Relaxed point defects in Ba4Ta2O9 (P63/m)

Each is one defect in a periodic cell, named by the atoms that it adds and removes. Nearby atoms may have rearranged, and its site needn't be the most stable one. Unless it was free, the lattice is the bulk crystal's, which may come from another functional.

Ta in place of one O atom (Ba24O53Ta13, charge +5), loosely relaxed in r2SCAN:
90
Lattice="9.1425 5.2784 0 0 10.5569 0 0 0 16.5277" pbc="T T T"
Ba 2.819 8.448 0.677
O 3.858 2.838 1.485
O 1.42 6.177 1.744
O 0.318 8.837 1.72
O 7.319 6.044 1.776
O 4.471 6.656 1.771
O 6.534 8.845 1.788
O 7.615 11.82 1.792
O 1.335 1.452 1.99
Ba 9.12 8.976 2.038
Ba 6.205 3.645 2.108
O 3.691 10.368 2.421
Ta 0.032 7.193 2.55
Ta 6.1 7.188 2.58
Ta 3.018 12.261 2.743
Ba 9.005 5.465 4.132
Ba 3.058 5.696 4.104
O 0.154 5.791 4.111
O 5.786 5.768 4.109
O 7.492 7.784 4.129
O 1.875 8.314 4.126
O 4.851 8.385 4.13
Ta 3.296 9.505 4.135
Ba 6.486 10.61 4.123
O 8.16 13.391 4.125
O 2.196 2.893 4.189
O 4.639 12.586 4.159
Ta 3.025 12.217 5.598
Ta 0.039 7.172 5.691
Ta 6.098 7.172 5.667
O 3.693 10.322 5.871
Ba 6.188 3.616 6.067
Ba 9.109 8.959 6.263
O 1.347 1.439 6.362
O 7.322 6.016 6.446
O 7.624 11.792 6.444
O 1.425 6.143 6.485
O 4.474 6.605 6.462
O 0.329 8.804 6.54
O 6.516 8.816 6.489
O 3.946 2.68 6.903
Ba 2.822 8.401 7.58
Ba 3.153 4.93 8.284
Ba 9.044 5.421 8.342
Ba 5.986 10.683 8.303
O 2.652 7.133 9.943
O 4.557 9.215 9.902
O 1.832 9.86 9.904
O 7.854 9.955 9.94
O 1.545 3.974 9.962
O 7.674 14.551 10.02
O 4.833 4.692 10.099
O 8.687 7.141 10.128
O 5.665 12.412 10.128
Ba 9.089 12.31 10.45
Ba 2.999 1.756 10.499
Ba 6.058 7.043 10.472
Ta 6.077 3.525 10.932
Ta 3.01 8.753 10.919
Ta 9.074 8.83 10.88
O 1.151 2.582 12.368
O 4.606 3.003 12.411
O 6.363 5.038 12.408
O 0.203 5.063 12.368
Ba 3.013 5.241 12.384
Ba 9.074 5.302 12.384
O 4.209 7.81 12.391
O 1.573 8.226 12.389
O 7.627 8.345 12.375
O 3.25 10.287 12.382
Ba 6.082 10.611 12.385
O 7.263 13.109 12.424
Ta 6.078 3.536 13.902
Ta 3.01 8.759 13.854
Ta 9.082 8.835 13.854
Ba 2.993 1.759 14.254
Ba 6.068 7.056 14.306
Ba 9.096 12.321 14.331
O 8.705 7.15 14.623
O 4.846 4.729 14.712
O 5.625 12.446 14.727
O 1.558 3.993 14.758
O 2.647 7.152 14.844
O 7.861 9.961 14.798
O 7.668 14.549 14.834
O 4.557 9.227 14.87
O 1.832 9.872 14.865
Ba 9.075 5.466 16.443
Ba 3.121 4.968 16.478
Ba 6.028 10.655 16.457

Ta in place of one O atom (Ba24O53Ta13, charge +4, atomic moments summing to 0.7 μB), loosely relaxed in r2SCAN:
90
Lattice="9.1425 5.2784 0 0 10.5569 0 0 0 16.5277" pbc="T T T"
Ba 2.877 8.514 0.778
O 3.933 2.783 1.446
O 4.549 6.598 1.623
O 6.608 8.785 1.665
O 7.385 6.007 1.841
O 1.468 6.18 1.796
O 0.362 8.817 1.761
O 7.638 11.82 1.798
O 1.426 1.398 1.86
Ba 0.04 3.637 2.113
Ba 6.194 3.655 2.209
Ta 6.104 7.19 2.525
O 3.97 10.423 2.498
Ta 0.048 7.17 2.584
Ta 3.081 12.19 2.713
O 4.795 8.263 3.961
O 2.153 2.844 4.113
Ba 9.034 5.455 4.059
O 0.136 5.749 4.119
Ba 3.062 5.668 4.12
O 5.782 5.743 4.081
O 7.473 7.817 4.1
Ba 6.416 10.593 4.071
O 8.187 13.388 4.149
Ta 3.213 9.485 4.202
O 4.653 12.708 4.201
O 1.851 8.174 4.376
Ta 6.053 7.156 5.607
Ta 3.028 12.255 5.598
Ta 0.065 7.154 5.713
O 3.615 10.367 5.931
Ba 6.212 3.621 6.071
Ba 9.016 8.962 6.204
O 1.334 1.545 6.373
O 7.324 6.072 6.422
O 4.46 6.542 6.44
O 6.379 8.83 6.421
O 7.616 11.756 6.406
O 1.396 6.067 6.523
O 0.293 8.73 6.681
O 3.995 2.658 6.941
Ba 2.851 8.366 7.563
Ba 3.133 4.875 8.247
Ba 9.065 5.471 8.304
Ba 5.948 10.71 8.25
O 4.541 9.249 9.922
O 7.848 9.966 9.913
O 1.55 3.979 9.993
O 2.656 7.141 9.969
O 1.798 9.864 9.953
O 7.662 14.578 9.985
O 4.827 4.717 10.079
O 8.669 7.155 10.133
O 5.656 12.432 10.101
Ba 9.084 12.337 10.417
Ba 2.994 1.753 10.518
Ba 6.04 7.059 10.477
Ta 6.073 3.544 10.902
Ta 3 8.765 10.942
Ta 9.059 8.848 10.878
O 1.128 2.585 12.375
O 4.597 3.02 12.385
O 0.186 5.081 12.351
O 6.355 5.055 12.389
Ba 3.001 5.243 12.372
Ba 9.065 5.313 12.378
O 4.201 7.821 12.421
O 1.574 8.231 12.423
O 7.613 8.355 12.375
O 3.246 10.299 12.406
Ba 6.076 10.629 12.392
O 7.259 13.124 12.385
Ta 6.069 3.544 13.87
Ta 3.011 8.774 13.9
Ta 9.064 8.849 13.853
Ba 2.98 1.781 14.265
Ba 6.055 7.066 14.341
Ba 9.101 12.324 14.332
O 8.703 7.172 14.648
O 1.544 4.045 14.728
O 4.833 4.724 14.696
O 5.633 12.441 14.678
O 7.833 9.984 14.771
O 7.67 14.555 14.783
O 2.639 7.187 14.906
O 4.57 9.251 14.888
O 1.846 9.914 14.889
Ba 3.12 4.96 16.51
Ba 9.048 5.434 16.459
Ba 6.016 10.707 16.501
